Relaxed structures: Fm-3m HfN(100) on I4/m Ti4O5(100)

8 cells of HfN(100) on 3 of Ti4O5(100), with [011] along [010]; the film is strained by +3.2% and −2.6% in the plane and +0.1% along its normal. The learned potential PET-MAD placed the film on the substrate, for up to three pairs of terminations. DFT then relaxed up to 6 Å on each side of the interface, with the rest of the substrate held and the rest of the film rigid, and the same atoms of each slab alone.

The interface (48 Hf, 48 N, 60 O and 48 Ti atoms), relaxed in r2SCAN+rVV10:
204
Lattice="0 6.5905 0 -12.4298 0 0 0 0 40.32" pbc="T T F"
O -8.297 6.393 7.238
O -4.154 6.393 7.238
O -0.011 6.393 7.238
O -10.363 4.443 7.673
O -6.219 4.443 7.673
O -2.076 4.443 7.673
Ti -8.293 4.641 7.838
Ti -4.15 4.641 7.838
Ti -0.007 4.641 7.838
O -8.288 2.63 8.178
O -4.145 2.63 8.178
O -0.002 2.63 8.178
Ti -10.361 2.627 8.53
Ti -6.217 2.627 8.53
Ti -2.074 2.627 8.53
Ti -8.291 0.729 8.784
Ti -4.148 0.729 8.784
Ti -0.004 0.729 8.784
O -10.364 0.626 9.069
O -6.221 0.626 9.069
O -2.077 0.626 9.069
Ti -10.362 5.144 9.683
Ti -6.219 5.144 9.683
Ti -2.076 5.144 9.683
O -8.291 5.324 9.674
O -4.148 5.324 9.674
O -0.005 5.324 9.674
O -10.36 3.25 10.321
O -6.217 3.25 10.321
O -2.074 3.25 10.321
O -8.288 1.234 10.894
O -4.144 1.234 10.894
O -0.001 1.234 10.894
Ti -10.36 1.39 11.064
Ti -6.216 1.39 11.064
Ti -2.073 1.39 11.064
O -10.354 6.01 11.648
O -6.211 6.01 11.648
O -2.068 6.01 11.648
Ti -12.426 5.874 11.732
Ti -8.282 5.874 11.732
Ti -4.139 5.874 11.732
Ti -10.361 4.013 12.167
Ti -6.218 4.013 12.167
Ti -2.074 4.013 12.167
O -8.287 3.894 12.358
O -4.143 3.894 12.358
O 0 3.894 12.358
Ti -8.287 1.87 12.897
Ti -4.143 1.87 12.897
Ti 0 1.87 12.897
O -10.358 2.041 13.014
O -6.215 2.041 13.014
O -2.072 2.041 13.014
O -8.287 0 13.613
O -4.143 0 13.613
O 0 0 13.613
O -10.358 4.55 14.212
O -6.215 4.55 14.212
O -2.072 4.55 14.212
Ti -12.423 4.713 14.32
Ti -8.299 4.715 14.295
Ti -4.139 4.714 14.288
O -12.414 2.661 14.872
O -8.304 2.687 14.866
O -4.141 2.687 14.865
Ti -6.22 2.602 15.019
Ti -2.062 2.617 15.033
Ti -10.365 2.65 15.133
Ti -12.418 0.677 15.537
Ti -8.282 0.718 15.521
Ti -4.161 0.71 15.511
O -6.222 0.607 15.579
O -2.059 0.623 15.685
O -10.365 0.622 15.753
Ti -6.222 5.149 16.135
Ti -10.371 5.088 16.21
Ti -2.069 5.117 16.168
O -4.145 5.349 16.261
O 0 5.315 16.316
O -8.298 5.355 16.276
O -2.077 3.225 16.913
O -6.212 3.278 16.881
O -10.361 3.352 17.058
O -8.31 1.288 17.544
O -12.377 1.216 17.629
O -4.136 1.247 17.551
Ti -6.207 1.385 17.585
Ti -2.077 1.338 17.721
Ti -10.304 1.54 17.708
O -2.074 5.897 18.026
O -6.241 5.977 17.961
O -10.359 5.926 18.119
Ti -8.302 5.923 18.449
Ti -12.417 5.817 18.465
Ti -4.188 5.914 18.475
Ti -2.117 4.003 18.69
Ti -6.17 4.11 18.661
O -4.142 3.99 18.807
O -8.14 4.094 19.035
O -0.057 3.877 19.199
Ti -10.32 4.336 19.421
Ti -8.006 1.685 19.617
Ti -0.511 1.752 19.61
O -6.103 2.305 19.571
O -2.424 2.278 19.643
O -9.947 2.36 19.579
Ti -4.264 1.578 19.673
N -10.545 4.602 21.567
Hf -5.89 6.138 21.611
Hf -8.985 6.209 21.627
Hf -2.767 6.168 21.64
Hf -12.075 6.253 21.618
N -7.489 1.299 21.69
N -4.34 1.296 21.707
N -1.173 1.309 21.727
Hf -5.941 2.97 21.694
Hf -2.758 2.975 21.729
Hf -9.088 2.928 21.751
Hf -12.092 3.039 21.828
N -7.466 4.58 21.792
N -4.328 4.566 21.787
N -1.226 4.612 21.753
N -10.564 1.249 21.881
Hf -7.461 1.263 23.934
Hf -4.344 1.269 23.927
N -5.903 2.934 23.913
N -2.782 2.938 23.925
Hf -10.551 4.606 23.931
N -12.11 6.227 23.905
N -8.997 6.222 23.904
N -5.894 6.232 23.853
N -2.793 6.242 23.859
Hf -10.563 1.246 24.023
Hf -1.215 1.265 23.96
N -12.119 2.93 23.976
N -8.998 2.93 23.954
Hf -7.438 4.598 23.994
Hf -4.347 4.593 23.993
Hf -1.249 4.62 24.013
N -7.446 1.29 26.222
N -4.342 1.29 26.223
N -1.241 1.295 26.239
Hf -12.111 2.926 26.202
Hf -8.997 2.92 26.207
Hf -5.892 2.924 26.2
Hf -2.796 2.923 26.198
N -10.555 4.568 26.217
Hf -12.114 6.237 26.213
Hf -8.998 6.23 26.209
Hf -5.893 6.231 26.191
Hf -2.792 6.229 26.191
N -10.553 1.292 26.268
N -7.453 4.565 26.25
N -4.343 4.568 26.255
N -1.23 4.565 26.259
Hf -10.555 1.282 28.467
Hf -7.448 1.282 28.467
Hf -4.34 1.282 28.467
Hf -1.233 1.282 28.467
N -12.109 2.929 28.467
N -9.002 2.929 28.467
N -5.894 2.929 28.467
N -2.787 2.929 28.467
Hf -10.555 4.577 28.467
Hf -7.448 4.577 28.467
Hf -4.34 4.577 28.467
Hf -1.233 4.577 28.467
N -12.109 6.225 28.467
N -9.002 6.225 28.467
N -5.894 6.225 28.467
N -2.787 6.225 28.467
N -10.552 1.281 30.739
N -7.445 1.281 30.739
N -4.337 1.281 30.739
N -1.23 1.281 30.739
Hf -12.107 2.928 30.714
Hf -8.999 2.928 30.714
Hf -5.892 2.928 30.714
Hf -2.785 2.928 30.714
N -10.552 4.576 30.739
N -7.445 4.576 30.739
N -4.337 4.576 30.739
N -1.23 4.576 30.739
Hf -12.107 6.223 30.714
Hf -8.999 6.223 30.714
Hf -5.892 6.223 30.714
Hf -2.785 6.223 30.714
Hf -10.55 1.281 32.873
Hf -7.443 1.281 32.873
Hf -4.335 1.281 32.873
Hf -1.228 1.281 32.873
Hf -10.55 4.576 32.873
Hf -7.443 4.576 32.873
Hf -4.335 4.576 32.873
Hf -1.228 4.576 32.873
N -12.103 2.928 33.064
N -8.995 2.928 33.064
N -5.888 2.928 33.064
N -2.781 2.928 33.064
N -12.103 6.223 33.064
N -8.995 6.223 33.064
N -5.888 6.223 33.064
N -2.781 6.223 33.064

The strained slab of Fm-3m HfN(100) alone (48 Hf and 48 N atoms), relaxed in r2SCAN+rVV10:
96
Lattice="0 6.5905 0 -12.4298 0 0 0 0 25.6" pbc="T T F"
N -10.537 1.284 7.112
N -7.429 1.284 7.112
N -4.322 1.284 7.112
N -1.214 1.284 7.112
N -10.537 4.579 7.112
N -7.429 4.579 7.112
N -4.322 4.579 7.112
N -1.214 4.579 7.112
Hf -12.091 2.931 7.29
Hf -8.983 2.931 7.29
Hf -5.876 2.931 7.29
Hf -2.768 2.931 7.29
Hf -12.091 6.227 7.29
Hf -8.983 6.227 7.29
Hf -5.876 6.227 7.29
Hf -2.768 6.227 7.29
N -12.091 2.932 9.388
N -8.983 2.932 9.388
N -5.876 2.932 9.388
N -2.768 2.932 9.388
N -12.091 6.227 9.388
N -8.983 6.227 9.388
N -5.876 6.227 9.388
N -2.768 6.227 9.388
Hf -10.537 1.284 9.467
Hf -7.429 1.284 9.467
Hf -4.322 1.284 9.467
Hf -1.215 1.284 9.467
Hf -10.537 4.579 9.467
Hf -7.429 4.579 9.467
Hf -4.322 4.579 9.467
Hf -1.215 4.579 9.467
Hf -12.091 2.932 11.633
Hf -8.983 2.932 11.633
Hf -5.876 2.932 11.633
Hf -2.768 2.932 11.633
Hf -12.091 6.227 11.633
Hf -8.983 6.227 11.633
Hf -5.876 6.227 11.633
Hf -2.768 6.227 11.633
N -10.537 1.284 11.725
N -7.429 1.284 11.725
N -4.322 1.284 11.725
N -1.215 1.284 11.725
N -10.537 4.58 11.725
N -7.429 4.58 11.725
N -4.322 4.58 11.725
N -1.215 4.58 11.725
Hf -10.537 1.284 13.922
Hf -7.43 1.284 13.922
Hf -4.322 1.284 13.922
Hf -1.215 1.284 13.922
N -12.091 2.932 13.922
N -8.983 2.932 13.922
N -5.876 2.932 13.922
N -2.768 2.932 13.922
Hf -10.537 4.58 13.922
Hf -7.43 4.58 13.922
Hf -4.322 4.58 13.922
Hf -1.215 4.58 13.922
N -12.091 6.227 13.922
N -8.983 6.227 13.922
N -5.876 6.227 13.922
N -2.768 6.227 13.922
N -10.534 1.284 16.194
N -7.426 1.284 16.194
N -4.319 1.284 16.194
N -1.211 1.284 16.194
Hf -12.089 2.93 16.168
Hf -8.981 2.93 16.168
Hf -5.874 2.93 16.168
Hf -2.766 2.93 16.168
N -10.534 4.579 16.194
N -7.426 4.579 16.194
N -4.319 4.579 16.194
N -1.211 4.579 16.194
Hf -12.089 6.226 16.168
Hf -8.981 6.226 16.168
Hf -5.874 6.226 16.168
Hf -2.766 6.226 16.168
Hf -10.532 1.284 18.327
Hf -7.425 1.284 18.327
Hf -4.317 1.284 18.327
Hf -1.21 1.284 18.327
Hf -10.532 4.579 18.327
Hf -7.425 4.579 18.327
Hf -4.317 4.579 18.327
Hf -1.21 4.579 18.327
N -12.085 2.93 18.519
N -8.977 2.93 18.519
N -5.87 2.93 18.519
N -2.762 2.93 18.519
N -12.085 6.226 18.519
N -8.977 6.226 18.519
N -5.87 6.226 18.519
N -2.762 6.226 18.519

The slab of I4/m Ti4O5(100) alone (60 O and 48 Ti atoms), relaxed in r2SCAN+rVV10:
108
Lattice="0 6.5905 0 -12.4298 0 0 0 0 25.6" pbc="T T F"
O -10.608 4.513 6.542
O -6.465 4.513 6.542
O -2.321 4.513 6.542
Ti -8.58 4.612 6.895
Ti -4.436 4.612 6.895
Ti -0.293 4.612 6.895
O -8.464 2.59 7.191
O -4.321 2.59 7.191
O -0.178 2.59 7.191
Ti -10.508 2.771 7.54
Ti -6.365 2.771 7.54
Ti -2.221 2.771 7.54
O -10.559 0.748 8.005
Ti -8.485 0.749 8.008
O -6.416 0.748 8.005
Ti -4.342 0.749 8.008
O -2.273 0.748 8.005
Ti -0.199 0.749 8.008
Ti -10.393 5.277 8.528
Ti -6.25 5.277 8.528
Ti -2.106 5.277 8.528
O -8.328 5.342 8.759
O -4.184 5.342 8.759
O -0.041 5.342 8.759
O -10.511 3.343 9.35
O -6.368 3.343 9.35
O -2.225 3.343 9.35
O -8.511 1.314 9.954
O -4.368 1.314 9.954
O -0.224 1.314 9.954
Ti -10.601 1.406 10.089
Ti -6.458 1.406 10.089
Ti -2.314 1.406 10.089
O -10.389 5.955 10.595
O -6.246 5.955 10.595
O -2.102 5.955 10.595
Ti -8.302 5.976 10.75
Ti -4.158 5.976 10.75
Ti -0.015 5.976 10.75
Ti -10.462 3.962 11.216
Ti -6.319 3.962 11.216
Ti -2.176 3.962 11.216
O -8.372 3.96 11.388
O -4.229 3.96 11.388
O -0.086 3.96 11.388
Ti -8.287 1.87 11.934
Ti -4.143 1.87 11.934
Ti 0 1.87 11.934
O -10.358 2.041 12.05
O -6.215 2.041 12.05
O -2.072 2.041 12.05
O -8.287 0 12.65
O -4.143 0 12.65
O 0 0 12.65
O -10.358 4.55 13.249
O -6.215 4.55 13.249
O -2.072 4.55 13.249
Ti -8.287 4.72 13.365
Ti -4.143 4.72 13.365
Ti 0 4.72 13.365
O -0.064 2.643 13.892
O -8.36 2.69 13.902
O -4.234 2.7 13.9
Ti -10.435 2.582 14.035
Ti -6.316 2.569 14.029
Ti -2.181 2.575 14.033
Ti -12.396 0.609 14.535
Ti -8.249 0.691 14.52
Ti -4.103 0.713 14.517
O -10.34 0.636 14.677
O -6.194 0.619 14.671
O -2.056 0.618 14.68
Ti -10.432 5.23 15.187
Ti -6.258 5.209 15.197
Ti -2.08 5.199 15.201
O -8.324 5.348 15.366
O -0.034 5.277 15.402
O -4.155 5.357 15.36
O -10.373 3.317 15.88
O -6.234 3.312 15.881
O -2.092 3.301 15.886
O -8.375 1.222 16.578
O -4.232 1.227 16.576
O -0.079 1.195 16.588
Ti -10.452 1.466 16.677
Ti -6.314 1.456 16.667
Ti -2.17 1.45 16.671
O -10.375 5.932 17.163
O -6.219 5.946 17.163
O -2.069 5.938 17.17
Ti -12.412 5.852 17.544
Ti -8.268 5.851 17.498
Ti -4.124 5.861 17.5
Ti -10.438 3.873 17.721
Ti -6.291 3.899 17.711
Ti -2.147 3.888 17.717
O -8.322 3.959 18.1
O -4.178 3.965 18.098
O -0.038 3.96 18.129
Ti -12.29 1.97 18.432
Ti -8.149 1.964 18.425
Ti -3.999 1.969 18.422
O -6.14 2.138 18.631
O -1.999 2.129 18.64
O -10.28 2.125 18.652
O -8.231 0.165 19.026
O -4.1 0.168 19.029
O -12.38 0.168 19.061

The interface (48 Hf, 48 N, 60 O and 48 Ti atoms), relaxed in r2SCAN+rVV10:
204
Lattice="0 6.5905 0 -12.4298 0 0 0 0 40.32" pbc="T T F"
O -10.361 0.4 7.176
O -6.218 0.4 7.176
O -2.074 0.4 7.176
Ti -8.293 0.382 7.431
Ti -4.15 0.382 7.431
Ti -0.006 0.382 7.431
O -8.303 5.044 7.67
O -4.16 5.044 7.67
O -0.017 5.044 7.67
Ti -10.374 4.974 7.975
Ti -6.231 4.974 7.975
Ti -2.087 4.974 7.975
O -10.369 3.113 8.45
O -6.226 3.113 8.45
O -2.083 3.113 8.45
Ti -10.361 1.313 9.05
Ti -6.217 1.313 9.05
Ti -2.074 1.313 9.05
O -8.287 1.316 9.164
O -4.144 1.316 9.164
O -0.001 1.316 9.164
Ti -12.419 5.826 9.697
Ti -8.275 5.826 9.697
Ti -4.132 5.826 9.697
O -10.347 5.963 9.814
O -6.203 5.963 9.814
O -2.06 5.963 9.814
Ti -10.365 3.972 10.277
Ti -6.222 3.972 10.277
Ti -2.079 3.972 10.277
O -8.292 3.885 10.529
O -4.149 3.885 10.529
O -0.005 3.885 10.529
Ti -8.287 1.8 11.147
Ti -4.143 1.8 11.147
Ti 0 1.8 11.147
O -10.36 2.007 11.079
O -6.217 2.007 11.079
O -2.074 2.007 11.079
O -8.286 6.523 11.713
O -4.143 6.523 11.713
O 0 6.523 11.713
O -10.358 4.55 12.34
O -6.215 4.55 12.34
O -2.072 4.55 12.34
Ti -8.287 4.72 12.457
Ti -4.143 4.72 12.457
Ti 0 4.72 12.457
O -8.287 2.696 12.996
O -4.143 2.696 12.996
O 0 2.696 12.996
Ti -10.358 2.579 13.166
Ti -6.215 2.579 13.166
Ti -2.072 2.579 13.166
Ti -8.287 0.716 13.611
Ti -4.143 0.716 13.611
Ti 0 0.716 13.611
O -10.358 0.599 13.782
O -6.215 0.599 13.782
O -2.072 0.599 13.782
Ti -10.357 5.148 14.303
Ti -2.073 5.15 14.298
Ti -6.22 5.153 14.3
O -8.287 5.342 14.44
O 0 5.348 14.437
O -4.143 5.351 14.439
O -6.203 3.334 15.044
O -2.076 3.288 15.021
O -10.376 3.337 15.055
O -12.417 1.312 15.676
O -8.289 1.274 15.663
O -4.159 1.328 15.662
Ti -10.364 1.465 15.7
Ti -6.214 1.461 15.708
Ti -2.078 1.429 15.768
O -2.071 6 16.239
O -10.351 5.991 16.263
O -6.211 5.993 16.257
Ti -12.426 5.977 16.539
Ti -4.144 6 16.54
Ti -8.275 5.927 16.562
Ti -2.059 4.045 16.882
O -8.293 3.908 16.984
O -0.038 3.922 17.047
Ti -10.376 4.034 16.991
Ti -6.216 4.028 16.962
O -4.107 3.951 17.082
Ti -4.061 1.808 17.712
Ti -0.081 1.824 17.718
Ti -8.286 1.915 17.652
O -10.403 2.038 17.685
O -6.168 2.05 17.684
O -2.074 2.127 17.76
O -12.362 0.098 18.439
O -4.241 0.088 18.447
O -8.277 0.178 18.38
O -2.063 4.78 18.644
Ti -12.316 4.855 18.945
Ti -8.267 4.939 18.924
Ti -4.328 4.849 18.973
Ti -10.329 2.987 19.43
Ti -6.234 2.98 19.436
O -8.288 2.841 19.476
O -4.06 2.775 19.67
O -0.1 2.783 19.669
O -10.134 4.925 19.828
O -6.415 4.926 19.849
Ti -2.098 3.407 19.963
Hf -3.731 1.901 21.908
Hf -0.435 1.91 21.887
Hf -9.864 5.192 21.921
Hf -6.737 5.191 21.94
N -11.405 0.245 22.013
N -8.301 0.239 22.003
N -5.195 0.243 22.018
N -2.086 0.275 22.011
N -2.084 3.535 21.982
Hf -0.543 5.276 22.048
Hf -9.806 1.868 22.116
Hf -6.794 1.869 22.121
N -11.389 3.571 22.099
N -8.3 3.556 22.114
N -5.208 3.567 22.101
Hf -3.631 5.272 22.053
N -3.655 1.917 24.138
N -0.512 1.918 24.134
N -9.851 1.904 24.233
N -6.75 1.904 24.233
Hf -2.082 3.534 24.222
N -9.864 5.209 24.186
N -6.736 5.206 24.192
N -3.624 5.196 24.214
N -0.545 5.197 24.209
Hf -8.301 0.216 24.332
Hf -11.418 0.253 24.307
Hf -5.183 0.254 24.309
Hf -2.083 0.307 24.287
Hf -11.396 3.565 24.292
Hf -8.303 3.59 24.325
Hf -5.203 3.561 24.294
Hf -9.864 1.911 26.491
Hf -6.736 1.91 26.492
Hf -3.621 1.904 26.477
Hf -0.55 1.906 26.479
N -2.086 3.571 26.533
Hf -9.848 5.201 26.498
Hf -6.755 5.202 26.497
Hf -3.643 5.206 26.48
Hf -0.524 5.205 26.48
N -2.085 0.241 26.562
N -11.406 0.266 26.569
N -8.301 0.271 26.579
N -5.194 0.262 26.57
N -8.3 3.543 26.583
N -11.417 3.553 26.566
N -5.183 3.557 26.566
Hf -11.408 0.261 28.77
Hf -8.3 0.261 28.77
Hf -5.193 0.261 28.77
Hf -2.085 0.261 28.77
N -9.854 1.909 28.77
N -6.747 1.909 28.77
N -3.639 1.909 28.77
N -0.532 1.909 28.77
Hf -11.408 3.556 28.77
Hf -8.3 3.556 28.77
Hf -5.193 3.556 28.77
Hf -2.085 3.556 28.77
N -9.854 5.204 28.77
N -6.747 5.204 28.77
N -3.639 5.204 28.77
N -0.532 5.204 28.77
N -11.404 0.26 31.042
N -8.297 0.26 31.042
N -5.189 0.26 31.042
N -2.082 0.26 31.042
Hf -9.852 1.907 31.017
Hf -6.744 1.907 31.017
Hf -3.637 1.907 31.017
Hf -0.529 1.907 31.017
N -11.404 3.555 31.042
N -8.297 3.555 31.042
N -5.189 3.555 31.042
N -2.082 3.555 31.042
Hf -9.852 5.202 31.017
Hf -6.744 5.202 31.017
Hf -3.637 5.202 31.017
Hf -0.529 5.202 31.017
Hf -11.403 0.26 33.176
Hf -8.295 0.26 33.176
Hf -5.188 0.26 33.176
Hf -2.08 0.26 33.176
Hf -11.403 3.555 33.176
Hf -8.295 3.555 33.176
Hf -5.188 3.555 33.176
Hf -2.08 3.555 33.176
N -9.848 1.907 33.367
N -6.74 1.907 33.367
N -3.633 1.907 33.367
N -0.525 1.907 33.367
N -9.848 5.202 33.367
N -6.74 5.202 33.367
N -3.633 5.202 33.367
N -0.525 5.202 33.367
